Relaxed structures from a DFT study of an O vacancy holding one H in amorphous In-Zn oxide (In:Zn = 1:5)

They can include metastable forms and reference structures, such as a clean host or a free molecule. Learned potentials proposed many of the starting structures, and made any amorphous part.

A periodic cell (HIn12O77Zn60, charge +1), relaxed in r2SCAN:
150
Lattice="12.2209 0 0 0 12.2209 0 0 0 12.2209" pbc="T T T"
O 3.222 0.395 0.024
In 4.919 11.395 0.153
O 5.689 1.849 0.423
Zn 3.66 5.741 0.365
Zn 6.648 5.529 0.527
Zn 10.354 5.995 0.463
O 2.88 3.901 0.63
O 0.085 5.676 0.623
Zn 2.085 8.832 0.637
O 12.189 0.121 0.695
Zn 3.658 2.116 0.771
In 10.472 11.245 0.82
Zn 9.752 2.319 0.882
Zn 1.755 11.621 0.902
Zn 0.296 3.688 1.046
O 10.408 7.966 1.042
O 9.013 0.424 1.132
O 7.103 9.203 1.124
O 8.456 5.908 1.225
In 5.032 8.39 1.341
H 1.24 10.024 1.301
O 3.07 7.415 1.443
Zn 8.409 7.853 1.558
O 5.422 4.781 1.871
O 8.101 2.914 2.146
O 10.841 3.243 2.054
O 4.939 10.521 2.082
In 6.002 2.859 2.319
Zn 2.951 4.266 2.622
O 3.852 2.466 2.718
Zn 9.066 4.677 2.718
Zn 0.166 5.819 2.663
Zn 6.721 10.195 2.849
O 10.872 10.544 2.801
O 2.096 11.886 2.796
Zn 8.535 1.077 2.89
O 1.026 4.084 2.944
O 5.891 7.48 3.035
Zn 2.531 7.532 3.349
In 10.792 8.183 3.27
O 10.538 5.977 3.425
O 8.751 8.743 3.385
Zn 3.594 10.841 3.443
Zn 0.232 11.567 3.431
Zn 5.155 5.804 3.531
O 7.532 11.789 3.528
O 0.571 7.554 3.558
O 3.185 5.772 3.826
Zn 9.188 10.709 3.844
Zn 11.197 2.456 3.854
In 2.592 1.38 3.969
O 0.468 1.223 4.215
O 3.038 9.174 4.232
O 6.266 2.195 4.327
Zn 7.224 7.918 4.339
O 9.574 1.465 4.477
O 8.489 4.619 4.664
O 4.113 0.06 4.773
Zn 6.129 0.259 4.752
O 6.368 9.674 4.823
Zn 8.082 2.759 4.883
Zn 1.089 4.066 4.934
O 5.296 4.874 5.247
Zn 10.325 5.2 5.256
O 0.397 10.861 5.287
O 2.677 2.949 5.427
Zn 4.755 3.032 5.37
Zn 4.639 9.078 5.411
O 11.445 3.611 5.49
O 10.807 8.229 5.537
Zn 0.35 7.321 5.585
Zn 3.375 5.65 5.84
Zn 1.922 9.862 5.759
O 9.343 10.937 5.764
Zn 7.074 5.2 5.895
Zn 0.652 0.484 6.018
O 1.194 5.685 6.008
O 7.463 7.131 6.079
Zn 11.086 10.061 6.229
O 4.157 7.385 6.34
In 9.385 0.651 6.56
In 7.452 10.254 6.604
Zn 9.295 7.593 6.674
O 6.403 12.051 6.659
O 8.257 2.351 6.808
O 3.56 10.167 6.785
In 4.205 12.162 6.993
O 4.716 2.084 7.108
O 1.246 8.348 7.076
O 11.369 0.903 7.162
O 9.976 5.775 7.2
Zn 11.551 2.84 7.288
Zn 5.844 7.228 7.257
O 2.083 0.656 7.409
In 2.768 2.713 7.737
Zn 8.956 4.051 7.674
O 3.101 4.829 7.686
Zn 3.113 8.338 7.65
O 6.139 9.113 7.739
Zn 6.501 2.535 7.777
O 7.058 4.49 7.755
Zn 1.082 5.25 7.879
O 8.91 9.203 7.873
O 11.698 10.428 8.062
O 0.844 3.32 8.415
Zn 0.124 8.637 8.549
Zn 0.405 12.106 8.604
O 8.637 12.087 8.667
O 10.233 3.149 8.819
Zn 5.027 9.993 9.042
O 5.328 6.61 9.061
Zn 7.564 8.411 9.084
Zn 3.7 5.7 9.22
O 4.723 11.883 9.151
Zn 6.714 0.086 9.336
In 10.235 6.352 9.305
In 10.006 10.545 9.309
Zn 6.809 5.434 9.438
O 0.076 5.812 9.45
O 3.489 8.751 9.457
Zn 9.604 1.429 9.616
O 6.767 1.975 9.594
O 8.242 6.718 9.582
O 10.873 8.341 9.71
O 11.099 0.205 9.982
O 3.571 2.521 10.013
Zn 11.675 3.86 10.039
Zn 3.228 0.573 10.136
O 1.628 11.689 10.166
O 6.415 9.223 10.399
Zn 2.285 9.877 10.458
Zn 4.958 7.895 10.581
Zn 5.485 2.775 10.755
O 2.672 5.595 10.799
Zn 2.255 3.633 10.966
Zn 8.521 3.998 10.987
O 10.139 4.996 10.993
O 6.655 4.396 11.099
Zn 0.181 0.921 11.184
Zn 0.936 6.454 11.17
O 0.943 8.471 11.271
O 8.994 2.188 11.358
O 0.476 2.862 11.426
O 9.657 10.152 11.438
O 6.718 11.729 11.397
Zn 11.18 8.614 11.619
Zn 7.662 10 11.662
O 3.808 9.634 11.959
Zn 7.514 1.123 12.078
O 5.272 6.825 12.146

A periodic cell (HIn12O77Zn60, charge +1), relaxed in HSE06:
150
Lattice="12.2209 0 0 0 12.2209 0 0 0 12.2209" pbc="T T T"
O 3.265 0.383 0.028
In 4.907 11.334 0.147
Zn 3.654 5.75 0.348
O 5.714 1.915 0.433
Zn 6.645 5.521 0.521
Zn 10.345 6 0.457
O 2.918 3.899 0.626
O 0.075 5.678 0.615
Zn 2.084 8.811 0.636
O 12.184 0.115 0.681
Zn 3.701 2.112 0.778
In 10.473 11.253 0.831
Zn 9.736 2.311 0.903
Zn 1.76 11.647 0.896
Zn 0.274 3.695 1.045
O 10.409 7.969 1.043
O 9.018 0.418 1.142
O 7.097 9.186 1.122
O 8.456 5.902 1.231
H 1.252 10.03 1.296
In 5.035 8.362 1.354
O 3.077 7.411 1.454
Zn 8.419 7.851 1.56
O 5.446 4.787 1.892
O 10.833 3.245 2.06
O 4.928 10.487 2.072
O 8.096 2.899 2.165
In 6.008 2.877 2.336
Zn 2.946 4.254 2.619
O 3.858 2.46 2.728
Zn 9.062 4.678 2.725
Zn 0.156 5.822 2.654
O 10.867 10.549 2.796
O 2.095 11.895 2.791
Zn 8.517 1.06 2.898
O 1.024 4.092 2.935
Zn 6.704 10.173 2.852
O 5.883 7.493 3.055
In 10.787 8.173 3.273
O 10.538 5.984 3.433
Zn 2.529 7.529 3.358
O 8.758 8.735 3.387
Zn 3.584 10.84 3.43
Zn 0.237 11.561 3.438
Zn 5.146 5.809 3.538
O 0.562 7.562 3.549
O 7.523 11.766 3.517
O 3.182 5.765 3.828
Zn 11.198 2.446 3.859
Zn 9.182 10.695 3.851
In 2.599 1.377 3.966
O 0.485 1.224 4.212
O 3.037 9.178 4.237
O 6.27 2.19 4.322
Zn 7.23 7.92 4.351
O 9.572 1.45 4.475
Zn 6.123 0.254 4.743
O 8.492 4.61 4.67
O 4.103 0.059 4.769
O 6.375 9.67 4.836
Zn 8.089 2.751 4.884
Zn 1.091 4.066 4.927
O 5.298 4.871 5.252
Zn 10.326 5.187 5.259
O 0.396 10.864 5.292
O 2.676 2.939 5.42
Zn 4.755 3.031 5.367
Zn 4.635 9.085 5.418
O 11.448 3.602 5.492
O 10.8 8.233 5.535
Zn 0.35 7.328 5.577
Zn 3.378 5.652 5.843
Zn 1.925 9.867 5.758
O 9.333 10.947 5.769
Zn 7.075 5.196 5.9
Zn 0.649 0.486 6.016
O 1.185 5.686 6.002
O 7.459 7.124 6.086
Zn 11.08 10.065 6.228
O 4.15 7.392 6.345
In 9.391 0.651 6.551
In 7.449 10.266 6.608
O 6.393 12.045 6.645
Zn 9.287 7.595 6.684
O 8.266 2.336 6.806
O 3.564 10.185 6.787
In 4.209 12.171 6.987
O 4.712 2.082 7.107
O 1.235 8.358 7.069
O 11.361 0.897 7.151
O 9.979 5.779 7.205
Zn 11.552 2.828 7.295
Zn 5.834 7.241 7.258
O 2.09 0.66 7.405
Zn 3.099 8.355 7.641
In 2.769 2.711 7.723
Zn 8.96 4.046 7.668
O 3.096 4.819 7.686
O 6.149 9.119 7.732
Zn 6.506 2.526 7.78
O 7.065 4.477 7.754
Zn 1.079 5.233 7.868
O 8.911 9.227 7.871
O 11.689 10.429 8.069
O 0.853 3.311 8.402
Zn 0.102 8.638 8.539
Zn 0.414 12.1 8.607
O 8.634 12.083 8.678
O 10.232 3.148 8.822
Zn 5.012 9.988 9.016
O 5.32 6.616 9.064
Zn 7.57 8.43 9.081
O 4.731 11.881 9.139
Zn 3.707 5.683 9.217
In 10.233 6.353 9.303
In 10.007 10.564 9.307
Zn 6.711 0.086 9.37
Zn 6.815 5.455 9.421
O 0.068 5.811 9.436
O 3.485 8.759 9.446
O 8.249 6.73 9.543
Zn 9.599 1.427 9.621
O 6.768 1.973 9.598
O 10.863 8.332 9.709
O 11.105 0.211 9.969
O 3.577 2.526 10.016
Zn 11.674 3.868 10.033
Zn 3.249 0.577 10.134
O 1.641 11.699 10.173
O 6.422 9.247 10.391
Zn 2.287 9.876 10.466
Zn 4.971 7.912 10.581
Zn 5.5 2.793 10.759
O 2.666 5.594 10.793
Zn 2.263 3.628 10.979
Zn 8.53 3.982 10.98
O 10.13 5.012 10.98
O 6.673 4.416 11.081
Zn 0.179 0.924 11.179
Zn 0.93 6.452 11.153
O 0.939 8.471 11.272
O 8.991 2.18 11.37
O 0.474 2.87 11.424
O 9.67 10.174 11.44
O 6.697 11.734 11.438
Zn 11.176 8.628 11.614
Zn 7.662 10.008 11.675
O 3.808 9.603 11.951
Zn 7.503 1.13 12.109
O 5.272 6.83 12.147

A periodic cell (In12O78Zn60), relaxed in r2SCAN:
150
Lattice="12.2209 0 0 0 12.2209 0 0 0 12.2209" pbc="T T T"
O 3.106 0.527 0.064
Zn 7.66 1.103 0.099
In 4.875 11.614 0.301
Zn 3.575 5.839 0.365
O 5.628 1.768 0.484
Zn 10.361 6.043 0.473
Zn 6.615 5.542 0.587
O 0.112 5.717 0.637
Zn 1.866 8.836 0.558
O 0.436 10.12 0.627
O 2.84 4.005 0.669
O 11.975 0.592 0.761
Zn 10.324 1.858 0.806
Zn 3.606 2.228 0.777
In 10.713 11.092 0.91
Zn 1.537 11.796 0.857
Zn 0.277 3.736 1.064
O 10.414 7.962 1.089
O 9.152 0.245 1.223
O 8.448 5.878 1.248
O 7.076 9.172 1.173
In 4.946 8.507 1.332
O 2.953 7.535 1.417
Zn 8.418 7.839 1.578
O 5.42 4.766 1.928
O 8.015 2.796 2.11
O 10.784 3.222 2.065
O 4.977 10.609 2.16
In 5.964 2.833 2.38
Zn 9.112 4.506 2.634
O 3.801 2.472 2.737
Zn 2.931 4.291 2.664
Zn 0.16 5.832 2.712
O 2.031 11.781 2.744
Zn 8.593 1.065 2.873
Zn 6.756 10.175 2.888
O 1.002 4.081 2.968
O 10.882 10.479 2.964
O 5.738 7.575 3.084
In 10.774 8.168 3.328
O 10.531 5.949 3.434
Zn 2.503 7.568 3.358
O 8.718 8.72 3.424
Zn 5.14 5.834 3.542
Zn 3.561 10.807 3.466
O 0.56 7.555 3.624
Zn 0.257 11.437 3.557
O 7.548 11.791 3.56
O 3.166 5.811 3.833
Zn 11.214 2.427 3.868
Zn 9.185 10.715 3.907
In 2.57 1.329 3.954
O 0.474 1.159 4.241
Zn 7.169 7.909 4.343
O 3.016 9.17 4.311
O 6.222 2.169 4.385
O 9.593 1.435 4.501
O 8.481 4.545 4.621
O 4.074 0.035 4.787
Zn 6.112 0.22 4.756
Zn 8.068 2.694 4.896
O 6.375 9.675 4.886
Zn 1.089 4.056 4.961
O 5.278 4.878 5.25
Zn 10.293 5.155 5.243
O 2.662 2.911 5.428
Zn 4.727 3.036 5.398
O 0.421 10.812 5.421
O 11.451 3.583 5.508
Zn 4.643 9.062 5.454
O 10.813 8.204 5.59
Zn 0.36 7.342 5.689
O 9.37 10.91 5.833
Zn 7.083 5.152 5.872
Zn 3.375 5.689 5.854
Zn 1.933 9.8 5.904
O 1.21 5.684 6.016
Zn 0.689 0.463 6.059
O 7.462 7.088 6.067
O 4.181 7.387 6.425
Zn 11.099 9.995 6.375
In 9.411 0.625 6.594
Zn 9.29 7.547 6.694
In 7.474 10.248 6.662
O 6.4 12.036 6.661
O 8.272 2.311 6.827
O 3.596 10.153 6.86
In 4.233 12.147 7.034
O 4.721 2.072 7.135
O 11.394 0.867 7.184
O 9.97 5.732 7.212
O 1.283 8.295 7.247
Zn 11.551 2.811 7.309
Zn 5.896 7.207 7.298
O 2.117 0.634 7.436
In 2.769 2.696 7.731
Zn 8.96 4.022 7.703
O 7.057 4.447 7.742
O 3.107 4.807 7.676
Zn 6.516 2.479 7.793
Zn 3.174 8.347 7.779
O 6.192 9.09 7.813
Zn 1.087 5.235 7.881
O 8.954 9.164 7.897
O 11.758 10.34 8.19
O 0.858 3.3 8.411
Zn 0.414 12.062 8.621
O 8.646 12.033 8.735
O 10.239 3.106 8.836
Zn 0.303 8.614 8.901
O 5.387 6.527 9.088
Zn 7.633 8.409 9.146
Zn 5.155 10.04 9.14
Zn 3.745 5.646 9.204
O 4.778 11.919 9.216
In 10.227 6.364 9.345
O 0.053 5.772 9.434
In 10.039 10.491 9.403
Zn 6.777 0.096 9.514
Zn 6.865 5.319 9.472
O 6.842 1.999 9.625
O 8.226 6.671 9.571
O 3.661 8.798 9.559
Zn 9.595 1.398 9.673
O 10.825 8.319 9.854
O 11.134 0.205 9.984
Zn 11.645 3.858 10.046
O 3.631 2.558 10.054
Zn 3.266 0.622 10.171
O 1.663 11.75 10.181
O 6.5 9.229 10.478
Zn 2.431 9.965 10.513
Zn 5.114 7.817 10.564
Zn 5.556 2.735 10.825
O 2.696 5.587 10.769
O 1.08 8.371 10.897
Zn 2.278 3.648 10.97
O 10.145 4.994 11.037
Zn 0.236 0.96 11.122
Zn 0.935 6.393 11.13
Zn 8.579 3.917 11.232
O 6.707 4.367 11.186
O 0.499 2.922 11.42
O 9.127 2.11 11.476
O 9.662 10.199 11.506
O 6.73 11.782 11.54
Zn 11.347 8.711 11.725
Zn 7.706 10.065 11.779
O 3.66 9.864 12.144
O 5.231 6.86 12.217

A periodic cell (HIn12O77Zn60, charge -1), relaxed in r2SCAN:
150
Lattice="12.2209 0 0 0 12.2209 0 0 0 12.2209" pbc="T T T"
O 3.075 0.482 0.06
Zn 7.808 1.203 0.175
Zn 3.509 5.918 0.3
H 11.831 9.735 0.301
O 5.439 1.817 0.43
Zn 10.242 5.936 0.43
In 4.98 11.778 0.353
O 0.015 5.662 0.492
O 2.734 4.032 0.637
Zn 6.543 5.496 0.556
Zn 10.556 1.775 0.725
O 12.109 0.386 0.774
Zn 3.425 2.218 0.763
In 10.672 11.045 0.801
Zn 1.78 11.409 0.927
Zn 0.332 3.751 1.029
Zn 1.479 8.909 0.992
O 10.144 7.808 1.056
O 9.278 0.26 1.231
In 4.941 8.575 1.236
O 7.073 9.209 1.19
O 8.365 5.73 1.295
O 3.013 7.593 1.331
Zn 8.248 7.732 1.672
O 7.879 2.585 1.875
O 5.339 4.741 1.917
O 10.733 3.195 2.041
O 4.93 10.697 2.2
In 5.853 2.795 2.321
Zn 8.983 4.257 2.475
Zn 0.22 5.978 2.48
Zn 2.936 4.354 2.625
O 0.61 7.939 2.614
O 3.717 2.5 2.72
O 2.031 11.842 2.825
Zn 8.63 1.023 2.861
O 0.987 4.202 2.913
Zn 6.688 10.184 2.892
O 10.882 10.48 2.912
O 5.849 7.543 2.953
Zn 2.482 7.619 3.278
In 10.809 8.225 3.251
Zn 5.114 5.883 3.49
O 10.79 6.117 3.526
O 8.734 8.707 3.465
Zn 3.524 10.81 3.516
Zn 0.221 11.498 3.519
O 7.537 11.787 3.533
O 3.131 5.882 3.83
Zn 11.194 2.46 3.862
Zn 9.168 10.683 3.859
In 2.543 1.364 3.995
O 0.429 1.199 4.25
O 6.196 2.212 4.333
Zn 7.142 7.92 4.335
O 2.962 9.154 4.346
O 9.556 1.49 4.48
O 8.501 4.538 4.455
Zn 6.091 0.254 4.703
O 4.074 0.072 4.811
Zn 8.026 2.714 4.881
Zn 1.07 4.15 4.897
O 6.322 9.668 4.864
Zn 10.314 5.176 5.134
O 5.277 4.922 5.199
O 2.638 2.985 5.418
Zn 4.704 3.087 5.375
O 0.404 10.841 5.397
O 11.462 3.614 5.484
Zn 4.598 9.094 5.5
O 10.882 8.267 5.559
Zn 7.102 5.171 5.779
Zn 3.378 5.739 5.848
O 9.356 10.953 5.78
Zn 1.878 9.799 5.942
O 1.196 5.756 6.017
O 7.461 7.091 6.042
Zn 0.664 0.478 6.061
Zn 0.181 7.3 6.108
Zn 11.074 10.071 6.364
O 4.165 7.416 6.462
In 9.379 0.656 6.58
Zn 9.29 7.581 6.633
In 7.446 10.279 6.614
O 6.424 12.086 6.598
O 8.262 2.362 6.789
O 3.554 10.188 6.864
In 4.258 12.164 7.034
O 4.727 2.109 7.1
O 10.015 5.774 7.105
O 11.364 0.885 7.181
Zn 11.574 2.828 7.278
Zn 5.907 7.246 7.298
O 2.114 0.651 7.418
O 1.266 8.347 7.373
Zn 8.972 4.066 7.65
In 2.786 2.704 7.748
O 7.068 4.495 7.664
O 3.113 4.833 7.664
Zn 6.513 2.533 7.767
Zn 3.175 8.397 7.833
O 6.158 9.148 7.783
O 8.961 9.208 7.797
Zn 1.119 5.212 7.901
O 11.751 10.358 8.18
O 0.869 3.295 8.405
Zn 0.476 12.042 8.63
O 8.678 12.124 8.677
O 10.251 3.144 8.78
O 5.398 6.553 9.074
Zn 7.68 8.438 9.07
Zn 0.365 8.757 9.094
Zn 3.737 5.722 9.19
Zn 5.145 10.067 9.23
O 4.853 11.97 9.182
In 10.238 6.334 9.275
In 10.014 10.552 9.341
Zn 6.857 5.329 9.431
O 0.038 5.742 9.421
O 8.236 6.665 9.395
Zn 6.839 0.184 9.546
Zn 9.74 1.408 9.645
O 6.851 2.095 9.604
O 3.648 8.803 9.603
O 10.764 8.302 9.799
O 11.205 0.178 10.012
O 3.581 2.533 10.006
Zn 11.626 3.836 10.08
Zn 3.301 0.553 10.176
O 1.713 11.678 10.174
O 6.595 9.235 10.399
Zn 5.157 7.873 10.561
O 2.647 5.584 10.721
Zn 5.498 2.731 10.8
Zn 2.229 3.645 10.919
Zn 2.527 9.822 10.939
O 10.059 4.968 10.955
O 1.059 8.42 10.96
Zn 8.523 3.822 11.104
O 6.681 4.365 11.138
Zn 0.905 6.48 11.103
Zn 0.451 0.767 11.168
O 9.278 2.111 11.442
O 0.468 2.834 11.422
O 9.477 10.239 11.361
O 6.843 11.947 11.563
Zn 10.813 8.629 11.675
Zn 7.592 10.12 11.784
O 4.289 9.926 11.886
O 5.246 6.844 12.171

A periodic cell (HIn12O77Zn60, charge -1), relaxed in HSE06:
150
Lattice="12.2209 0 0 0 12.2209 0 0 0 12.2209" pbc="T T T"
O 3.139 0.473 0.065
Zn 7.739 1.202 0.172
Zn 3.527 5.928 0.283
H 11.861 9.829 0.286
In 4.987 11.712 0.333
Zn 10.261 5.97 0.418
O 5.533 1.797 0.451
O 0.025 5.666 0.495
O 2.875 4.031 0.62
Zn 6.561 5.491 0.552
Zn 10.48 1.76 0.739
O 12.06 0.41 0.779
Zn 3.513 2.203 0.766
In 10.646 11.052 0.801
Zn 1.791 11.433 0.921
Zn 0.239 3.746 1.04
O 10.207 7.846 1.029
Zn 1.525 8.937 1.121
O 9.225 0.236 1.22
O 7.077 9.188 1.189
O 8.395 5.754 1.282
In 4.952 8.547 1.254
O 3.027 7.574 1.357
Zn 8.319 7.763 1.638
O 7.896 2.6 1.93
O 10.719 3.183 2.044
O 5.431 4.736 1.956
O 4.937 10.688 2.187
In 5.877 2.792 2.348
Zn 8.966 4.275 2.485
Zn 0.227 5.985 2.477
Zn 2.926 4.327 2.604
O 3.743 2.488 2.726
O 0.633 7.934 2.681
O 2.034 11.87 2.823
Zn 8.613 1.003 2.863
O 0.986 4.195 2.886
Zn 6.683 10.172 2.89
O 10.88 10.484 2.908
O 5.778 7.58 3.013
Zn 2.529 7.596 3.312
In 10.823 8.23 3.254
Zn 5.112 5.871 3.499
O 10.798 6.132 3.525
O 8.747 8.694 3.452
Zn 3.524 10.825 3.493
Zn 0.224 11.511 3.519
O 7.534 11.768 3.54
O 3.129 5.84 3.832
Zn 11.19 2.442 3.874
Zn 9.169 10.667 3.874
In 2.555 1.368 3.993
O 0.451 1.208 4.258
O 6.207 2.201 4.346
Zn 7.148 7.928 4.329
O 2.978 9.169 4.336
O 9.557 1.468 4.476
O 8.504 4.536 4.47
Zn 6.091 0.245 4.713
O 4.067 0.075 4.81
Zn 8.043 2.707 4.88
Zn 1.072 4.149 4.881
O 6.338 9.672 4.878
Zn 10.318 5.176 5.127
O 5.278 4.917 5.214
O 2.641 2.981 5.408
Zn 4.709 3.08 5.38
O 0.401 10.847 5.393
O 11.464 3.614 5.477
Zn 4.604 9.099 5.5
O 10.873 8.27 5.555
Zn 7.101 5.173 5.789
O 9.344 10.958 5.79
Zn 3.386 5.729 5.855
Zn 1.887 9.812 5.916
O 1.186 5.753 6.009
O 7.449 7.091 6.038
Zn 0.663 0.474 6.066
Zn 0.181 7.305 6.094
Zn 11.072 10.072 6.36
O 4.149 7.421 6.461
In 9.385 0.65 6.578
Zn 9.275 7.584 6.639
In 7.436 10.285 6.625
O 6.404 12.075 6.609
O 8.275 2.347 6.786
O 3.554 10.202 6.854
In 4.25 12.168 7.032
O 4.717 2.105 7.106
O 10.014 5.778 7.103
O 11.357 0.887 7.169
Zn 11.566 2.823 7.277
Zn 5.888 7.256 7.298
O 1.252 8.37 7.341
O 2.121 0.658 7.416
Zn 8.974 4.064 7.643
In 2.783 2.7 7.74
O 7.071 4.474 7.664
O 3.105 4.82 7.668
Zn 6.52 2.517 7.764
Zn 3.157 8.423 7.818
O 6.15 9.149 7.776
O 8.942 9.223 7.792
Zn 1.112 5.193 7.885
O 11.723 10.377 8.183
O 0.871 3.283 8.387
Zn 0.454 12.051 8.653
O 8.667 12.121 8.668
O 10.245 3.15 8.786
Zn 0.325 8.754 9.049
O 5.384 6.554 9.079
Zn 7.68 8.431 9.066
Zn 3.734 5.706 9.191
Zn 5.121 10.049 9.215
O 4.831 11.953 9.175
In 10.235 6.333 9.268
In 9.996 10.569 9.338
Zn 6.848 5.338 9.416
O 0.029 5.739 9.401
O 8.239 6.652 9.351
Zn 6.816 0.167 9.545
O 6.833 2.071 9.599
O 3.621 8.795 9.599
Zn 9.7 1.418 9.65
O 10.735 8.293 9.765
O 11.176 0.204 10.007
O 3.585 2.54 10.026
Zn 11.636 3.844 10.066
Zn 3.294 0.556 10.175
O 1.683 11.725 10.204
O 6.59 9.228 10.383
Zn 5.147 7.885 10.57
O 2.637 5.599 10.72
Zn 5.508 2.735 10.801
O 10.066 4.991 10.95
O 0.984 8.428 10.92
Zn 2.243 3.655 10.958
Zn 2.498 9.773 10.967
Zn 8.542 3.847 11.12
O 6.695 4.369 11.125
Zn 0.9 6.485 11.082
Zn 0.405 0.791 11.181
O 9.486 10.235 11.346
O 0.471 2.865 11.434
O 9.222 2.11 11.452
O 6.821 11.905 11.55
Zn 10.926 8.666 11.638
Zn 7.601 10.091 11.77
O 4.291 9.862 11.894
O 5.261 6.843 12.178

A periodic cell (In12O78Zn60), relaxed in r2SCAN:
150
Lattice="12.2209 0 0 0 12.2209 0 0 0 12.2209" pbc="T T T"
O 3.104 0.535 0.067
Zn 7.724 1.195 0.159
Zn 3.534 5.918 0.294
In 4.959 11.723 0.32
O 5.557 1.784 0.433
Zn 10.316 6.027 0.408
O 0.07 5.69 0.525
O 2.852 4.056 0.623
Zn 6.594 5.537 0.553
O 0.466 10.167 0.641
Zn 3.551 2.257 0.74
O 12.022 0.622 0.753
Zn 10.389 1.849 0.759
In 10.769 11.1 0.889
Zn 1.59 11.783 0.864
Zn 0.264 3.729 1.013
O 10.349 7.945 1.015
Zn 1.283 8.518 1.078
O 9.227 0.241 1.215
O 8.437 5.849 1.247
O 7.08 9.197 1.174
In 4.899 8.586 1.256
O 2.95 7.569 1.356
Zn 8.39 7.831 1.574
O 7.952 2.668 1.931
O 5.449 4.762 1.932
O 10.739 3.248 2.046
O 4.965 10.692 2.186
In 5.923 2.812 2.343
Zn 9.063 4.418 2.533
Zn 2.93 4.314 2.612
Zn 0.177 5.857 2.578
O 3.767 2.486 2.708
O 0.615 7.771 2.844
O 2.026 11.786 2.765
Zn 8.618 1.035 2.851
O 0.993 4.108 2.906
Zn 6.718 10.185 2.878
O 10.883 10.471 2.956
O 5.663 7.633 3.054
In 10.803 8.191 3.29
Zn 2.547 7.563 3.364
O 8.733 8.691 3.427
Zn 5.129 5.865 3.497
O 10.652 6.035 3.461
Zn 3.547 10.806 3.484
O 7.544 11.79 3.542
Zn 0.25 11.445 3.556
Zn 11.216 2.441 3.846
O 3.14 5.807 3.83
In 2.561 1.338 3.949
Zn 9.164 10.687 3.869
O 0.462 1.17 4.236
O 6.212 2.186 4.347
Zn 7.125 7.926 4.293
O 2.972 9.165 4.328
O 9.582 1.473 4.466
O 8.485 4.54 4.497
Zn 6.095 0.231 4.718
O 4.062 0.051 4.798
Zn 8.048 2.702 4.868
Zn 1.095 4.094 4.908
O 6.354 9.686 4.878
O 5.279 4.895 5.204
Zn 10.3 5.156 5.164
O 2.647 2.935 5.412
Zn 4.712 3.055 5.371
O 0.426 10.824 5.419
O 11.469 3.603 5.472
Zn 4.622 9.074 5.452
O 10.88 8.24 5.557
Zn 7.094 5.168 5.796
Zn 3.41 5.706 5.845
O 9.361 10.93 5.791
Zn 1.911 9.794 5.939
O 1.202 5.736 5.978
O 7.451 7.099 6.014
Zn 0.687 0.475 6.06
Zn 0.208 7.29 6.059
O 4.179 7.405 6.436
Zn 11.08 10.059 6.361
In 9.401 0.642 6.556
Zn 9.269 7.576 6.638
In 7.449 10.276 6.644
O 6.41 12.075 6.622
O 8.271 2.334 6.785
O 3.586 10.163 6.858
In 4.253 12.146 7.04
O 4.72 2.085 7.103
O 9.99 5.767 7.113
O 11.375 0.876 7.156
Zn 11.561 2.811 7.268
Zn 5.918 7.251 7.285
O 1.3 8.316 7.336
O 2.111 0.624 7.454
Zn 8.962 4.045 7.649
O 3.109 4.815 7.647
In 2.785 2.687 7.743
O 7.061 4.467 7.669
Zn 6.518 2.491 7.751
Zn 3.214 8.383 7.821
O 6.168 9.136 7.824
O 8.95 9.192 7.815
Zn 1.114 5.201 7.859
O 11.767 10.357 8.172
O 0.864 3.29 8.38
Zn 0.485 12.035 8.634
O 8.66 12.067 8.704
O 10.242 3.136 8.78
Zn 0.321 8.681 8.98
O 5.399 6.551 9.065
Zn 7.663 8.442 9.107
Zn 3.741 5.714 9.155
Zn 5.136 10.052 9.231
O 4.819 11.944 9.21
In 10.216 6.349 9.269
Zn 6.854 5.314 9.417
O 0.034 5.762 9.371
O 8.217 6.667 9.434
In 10.04 10.536 9.36
Zn 6.814 0.141 9.547
Zn 9.653 1.414 9.635
O 6.849 2.05 9.589
O 3.644 8.781 9.614
O 10.753 8.32 9.751
O 11.175 0.218 9.954
O 3.601 2.526 10.016
Zn 11.635 3.856 10.026
Zn 3.266 0.553 10.181
O 1.672 11.68 10.242
O 6.582 9.247 10.467
Zn 5.169 7.843 10.558
O 2.672 5.599 10.703
Zn 5.528 2.735 10.781
Zn 2.412 9.803 10.829
Zn 2.278 3.66 10.928
O 0.954 8.373 10.939
O 10.103 4.998 10.966
Zn 0.314 0.916 11.108
Zn 8.55 3.888 11.141
O 6.691 4.378 11.142
Zn 0.914 6.402 11.058
O 9.19 2.123 11.432
O 0.501 2.919 11.385
O 9.703 10.213 11.471
Zn 11.176 8.676 11.624
O 6.835 11.863 11.557
Zn 7.732 10.108 11.796
O 3.979 9.936 12.023
O 5.242 6.872 12.204
